Relaxed surfaces of TiPt6Sn (P4/mmm)

Miller indices refer to the conventional cell with roughly a = 4.0 Å, c = 8.0 Å. A slab's termination, or an adsorbate's site, needn't be the most stable one. Unless it was free, the lattice is the bulk crystal's, which may come from another functional.

A (001) slab (12 Pt, 2 Sn and 2 Ti atoms), relaxed in RPBE with the first 8 atoms held:
16
Lattice="4.0213 0 0 0 4.0213 0 0 0 28.7653" pbc="T T F"
Pt 2.011 0 6.159
Pt 0 2.011 6.159
Ti 0 0 7.906
Pt 2.011 2.011 8.027
Pt 2.011 0 9.936
Pt 0 2.011 9.936
Sn 0 0 12.067
Pt 2.011 2.011 12.067
Pt 2.011 0 14.191
Pt 0 2.011 14.191
Ti 0 0 16.141
Pt 2.011 2.011 16.103
Pt 2.011 0 18.015
Pt 0 2.011 18.015
Pt 2.011 2.011 20.024
Sn 0 0 20.381

A (001) slab with H added as an adsorbate (1 H, 48 Pt, 8 Sn and 8 Ti atoms), relaxed in RPBE with the first 32 atoms held:
65
Lattice="8.0426 0 0 0 8.0426 0 0 0 28.7653" pbc="T T F"
Pt 2.011 0 6.159
Pt 6.032 0 6.159
Pt 0 2.011 6.159
Pt 4.021 2.011 6.159
Pt 2.011 4.021 6.159
Pt 6.032 4.021 6.159
Pt 0 6.032 6.159
Pt 4.021 6.032 6.159
Ti 0 0 7.906
Ti 4.021 0 7.906
Ti 0 4.021 7.906
Ti 4.021 4.021 7.906
Pt 2.011 2.011 8.027
Pt 6.032 2.011 8.027
Pt 2.011 6.032 8.027
Pt 6.032 6.032 8.027
Pt 2.011 0 9.936
Pt 6.032 0 9.936
Pt 0 2.011 9.936
Pt 4.021 2.011 9.936
Pt 2.011 4.021 9.936
Pt 6.032 4.021 9.936
Pt 0 6.032 9.936
Pt 4.021 6.032 9.936
Sn 0 0 12.067
Sn 4.021 0 12.067
Pt 2.011 2.011 12.067
Pt 6.032 2.011 12.067
Sn 0 4.021 12.067
Sn 4.021 4.021 12.067
Pt 2.011 6.032 12.067
Pt 6.032 6.032 12.067
Pt 2.011 0.001 14.191
Pt 6.032 0.002 14.194
Pt 0.001 2.011 14.191
Pt 4.02 2.011 14.191
Pt 2.011 4.02 14.191
Pt 6.032 4.02 14.194
Pt 0.002 6.032 14.194
Pt 4.02 6.032 14.194
Ti 0.005 0.005 16.137
Ti 4.016 0.005 16.137
Pt 2.011 2.011 16.105
Pt 6.032 2.011 16.109
Ti 0.005 4.016 16.137
Ti 4.016 4.016 16.137
Pt 2.011 6.032 16.109
Pt 6.032 6.032 16.102
Pt 2.011 0.015 18.03
Pt 6.032 0.001 18.013
Pt 0.015 2.011 18.03
Pt 4.007 2.011 18.03
Pt 2.011 4.007 18.03
Pt 6.032 4.021 18.013
Pt 0.001 6.032 18.013
Pt 4.021 6.032 18.013
Pt 6.032 2.011 20.007
Pt 2.011 6.032 20.007
Pt 6.032 6.032 20.024
Pt 2.011 2.011 20.176
Sn 0.001 0.001 20.353
Sn 4.021 0.001 20.353
Sn 0.001 4.021 20.353
Sn 4.021 4.021 20.353
H 2.011 2.011 21.778

A (001) slab with H added as an adsorbate (1 H, 48 Pt, 8 Sn and 8 Ti atoms), relaxed in RPBE with the first 32 atoms held:
65
Lattice="8.0426 0 0 0 8.0426 0 0 0 28.7653" pbc="T T F"
Sn 0 0 5.893
Sn 4.021 0 5.893
Sn 0 4.021 5.893
Sn 4.021 4.021 5.893
Pt 2.011 2.011 6.243
Pt 6.032 2.011 6.243
Pt 2.011 6.032 6.243
Pt 6.032 6.032 6.243
Pt 2.011 0 8.249
Pt 6.032 0 8.249
Pt 0 2.011 8.249
Pt 4.021 2.011 8.249
Pt 2.011 4.021 8.249
Pt 6.032 4.021 8.249
Pt 0 6.032 8.249
Pt 4.021 6.032 8.249
Ti 0 0 10.149
Ti 4.021 0 10.149
Pt 2.011 2.011 10.149
Pt 6.032 2.011 10.149
Ti 0 4.021 10.149
Ti 4.021 4.021 10.149
Pt 2.011 6.032 10.149
Pt 6.032 6.032 10.149
Pt 2.011 0 12.067
Pt 6.032 0 12.067
Pt 0 2.011 12.067
Pt 4.021 2.011 12.067
Pt 2.011 4.021 12.067
Pt 6.032 4.021 12.067
Pt 0 6.032 12.067
Pt 4.021 6.032 12.067
Sn 4.019 0.002 14.212
Pt 2.01 2.011 14.18
Pt 6.03 2.012 14.181
Sn 4.022 4.019 14.216
Sn 8.041 4.023 14.218
Pt 2.009 6.034 14.181
Pt 6.033 6.031 14.182
Sn 0.002 8.042 14.216
Pt 6.03 0 16.3
Pt 0.011 2.004 16.301
Pt 4.023 2.005 16.323
Pt 2.017 4.011 16.301
Pt 6.034 4.01 16.315
Pt 0.012 6.03 16.315
Pt 4.021 6.034 16.3
Pt 2.016 8.041 16.323
Pt 2.002 2.019 18.228
Pt 6.081 1.993 18.222
Pt 2.028 5.983 18.222
Pt 6.033 6.031 18.206
Ti 4.035 4.019 18.334
Ti 8.041 4.023 18.341
Ti 0.002 8.029 18.334
Ti 4.032 8.032 18.339
Pt 4.045 2.01 20.069
Pt 6.02 4.028 20.083
Pt 4.03 6.029 20.087
Pt 8.036 6.043 20.083
Pt 2.012 8.019 20.069
Pt 6.035 8.034 20.087
Pt 8.02 2.035 20.154
Pt 1.986 4.044 20.154
H 1.269 2.752 21.146

A (001) slab with CO added as an adsorbate (1 C, 1 O, 48 Pt, 8 Sn and 8 Ti atoms), relaxed in RPBE with the first 32 atoms held:
66
Lattice="8.0426 0 0 0 8.0426 0 0 0 28.7653" pbc="T T F"
Sn 0 0 5.893
Sn 4.021 0 5.893
Sn 0 4.021 5.893
Sn 4.021 4.021 5.893
Pt 2.011 2.011 6.243
Pt 6.032 2.011 6.243
Pt 2.011 6.032 6.243
Pt 6.032 6.032 6.243
Pt 2.011 0 8.249
Pt 6.032 0 8.249
Pt 0 2.011 8.249
Pt 4.021 2.011 8.249
Pt 2.011 4.021 8.249
Pt 6.032 4.021 8.249
Pt 0 6.032 8.249
Pt 4.021 6.032 8.249
Ti 0 0 10.149
Ti 4.021 0 10.149
Pt 2.011 2.011 10.149
Pt 6.032 2.011 10.149
Ti 0 4.021 10.149
Ti 4.021 4.021 10.149
Pt 2.011 6.032 10.149
Pt 6.032 6.032 10.149
Pt 2.011 0 12.067
Pt 6.032 0 12.067
Pt 0 2.011 12.067
Pt 4.021 2.011 12.067
Pt 2.011 4.021 12.067
Pt 6.032 4.021 12.067
Pt 0 6.032 12.067
Pt 4.021 6.032 12.067
Sn 0 0 14.215
Pt 1.984 2.011 14.182
Pt 6.059 2.011 14.182
Sn 0 4.022 14.215
Sn 4.021 4.022 14.212
Pt 2.02 6.032 14.182
Pt 6.023 6.032 14.182
Sn 4.021 8.042 14.212
Pt 4.022 2.011 16.231
Pt 1.997 0.011 16.315
Pt 6.046 0.011 16.315
Pt 1.997 4.011 16.315
Pt 6.046 4.011 16.315
Pt 0 6.032 16.281
Pt 4.021 6.032 16.322
Pt 0 2.011 16.389
Pt 2.163 2.011 18.244
Pt 5.88 2.011 18.244
Pt 1.987 6.032 18.21
Pt 6.056 6.032 18.21
Ti 0 4.023 18.343
Ti 4.021 4.043 18.329
Ti 0 8.041 18.343
Ti 4.021 8.021 18.329
Pt 0 2.011 20.025
Pt 2.008 4.036 20.079
Pt 6.034 4.036 20.079
Pt 0 6.032 20.093
Pt 4.021 6.032 20.081
Pt 2.008 8.028 20.079
Pt 6.034 8.028 20.079
Pt 4.02 2.011 20.393
C 4.026 2.011 22.272
O 4.03 2.011 23.431

A (001) slab with CO added as an adsorbate (1 C, 1 O, 48 Pt, 8 Sn and 8 Ti atoms), relaxed in RPBE with the first 32 atoms held:
66
Lattice="8.0426 0 0 0 8.0426 0 0 0 28.7653" pbc="T T F"
Pt 2.011 0 6.159
Pt 6.032 0 6.159
Pt 0 2.011 6.159
Pt 4.021 2.011 6.159
Pt 2.011 4.021 6.159
Pt 6.032 4.021 6.159
Pt 0 6.032 6.159
Pt 4.021 6.032 6.159
Ti 0 0 7.906
Ti 4.021 0 7.906
Ti 0 4.021 7.906
Ti 4.021 4.021 7.906
Pt 2.011 2.011 8.027
Pt 6.032 2.011 8.027
Pt 2.011 6.032 8.027
Pt 6.032 6.032 8.027
Pt 2.011 0 9.936
Pt 6.032 0 9.936
Pt 0 2.011 9.936
Pt 4.021 2.011 9.936
Pt 2.011 4.021 9.936
Pt 6.032 4.021 9.936
Pt 0 6.032 9.936
Pt 4.021 6.032 9.936
Sn 0 0 12.067
Sn 4.021 0 12.067
Pt 2.011 2.011 12.067
Pt 6.032 2.011 12.067
Sn 0 4.021 12.067
Sn 4.021 4.021 12.067
Pt 2.011 6.032 12.067
Pt 6.032 6.032 12.067
Pt 2.01 0.004 14.197
Pt 6.032 0.005 14.193
Pt 0.003 2.011 14.197
Pt 4.017 2.011 14.198
Pt 2.01 4.018 14.197
Pt 6.032 4.016 14.193
Pt 0.005 6.032 14.193
Pt 4.016 6.032 14.193
Ti 0.01 0.01 16.131
Ti 4.01 0.011 16.131
Pt 2.009 2.011 16.123
Pt 6.032 2.011 16.113
Ti 0.01 4.011 16.131
Ti 4.01 4.011 16.131
Pt 2.01 6.032 16.113
Pt 6.031 6.032 16.09
Pt 6.031 0.003 17.999
Pt 6.031 4.018 17.999
Pt 0.003 6.032 17.999
Pt 4.018 6.032 17.999
Pt 2.01 0.019 18.059
Pt 0.018 2.011 18.06
Pt 4.002 2.011 18.058
Pt 2.01 4.002 18.059
Pt 6.03 2.011 20.013
Pt 2.01 6.032 20.013
Pt 6.033 6.032 20.011
Pt 2.008 2.011 20.264
Sn 4.08 4.082 20.315
Sn 7.982 4.08 20.314
Sn 4.08 7.982 20.315
Sn 7.982 7.984 20.314
C 2.003 2.011 22.138
O 1.997 2.011 23.298

A (001) slab with CO added as an adsorbate (1 C, 1 O, 48 Pt, 8 Sn and 8 Ti atoms), relaxed in RPBE with the first 32 atoms held:
66
Lattice="8.0426 0 0 0 8.0426 0 0 0 28.7653" pbc="T T F"
Sn 0 0 5.893
Sn 4.021 0 5.893
Sn 0 4.021 5.893
Sn 4.021 4.021 5.893
Pt 2.011 2.011 6.243
Pt 6.032 2.011 6.243
Pt 2.011 6.032 6.243
Pt 6.032 6.032 6.243
Pt 2.011 0 8.249
Pt 6.032 0 8.249
Pt 0 2.011 8.249
Pt 4.021 2.011 8.249
Pt 2.011 4.021 8.249
Pt 6.032 4.021 8.249
Pt 0 6.032 8.249
Pt 4.021 6.032 8.249
Ti 0 0 10.149
Ti 4.021 0 10.149
Pt 2.011 2.011 10.149
Pt 6.032 2.011 10.149
Ti 0 4.021 10.149
Ti 4.021 4.021 10.149
Pt 2.011 6.032 10.149
Pt 6.032 6.032 10.149
Pt 2.011 0 12.067
Pt 6.032 0 12.067
Pt 0 2.011 12.067
Pt 4.021 2.011 12.067
Pt 2.011 4.021 12.067
Pt 6.032 4.021 12.067
Pt 0 6.032 12.067
Pt 4.021 6.032 12.067
Sn 0 0 14.212
Pt 2.007 2.007 14.186
Pt 6.036 2.015 14.184
Sn 4.021 4.021 14.208
Sn 8.041 4.02 14.214
Pt 2.015 6.036 14.184
Pt 6.028 6.028 14.181
Sn 4.02 8.041 14.214
Pt 4.025 2.014 16.3
Pt 8.028 2.011 16.324
Pt 2.014 4.025 16.3
Pt 6.02 4.02 16.335
Pt 4.02 6.02 16.335
Pt 8.025 6.024 16.295
Pt 2.011 8.028 16.324
Pt 6.024 8.025 16.295
Pt 6.017 1.92 18.228
Pt 2.019 2.019 18.205
Pt 1.92 6.017 18.228
Pt 6.06 6.06 18.241
Ti 0.016 0.016 18.32
Ti 3.995 0.001 18.325
Ti 0.001 3.995 18.325
Ti 4.013 4.013 18.337
Pt 2.025 0.017 20.085
Pt 0.017 2.025 20.085
Pt 4.017 2.007 20.091
Pt 2.007 4.017 20.091
Pt 6.033 3.998 20.051
Pt 3.998 6.033 20.051
Pt 6.094 0.044 20.234
Pt 0.044 6.094 20.234
C 6.831 6.831 21.679
O 6.657 6.657 22.833
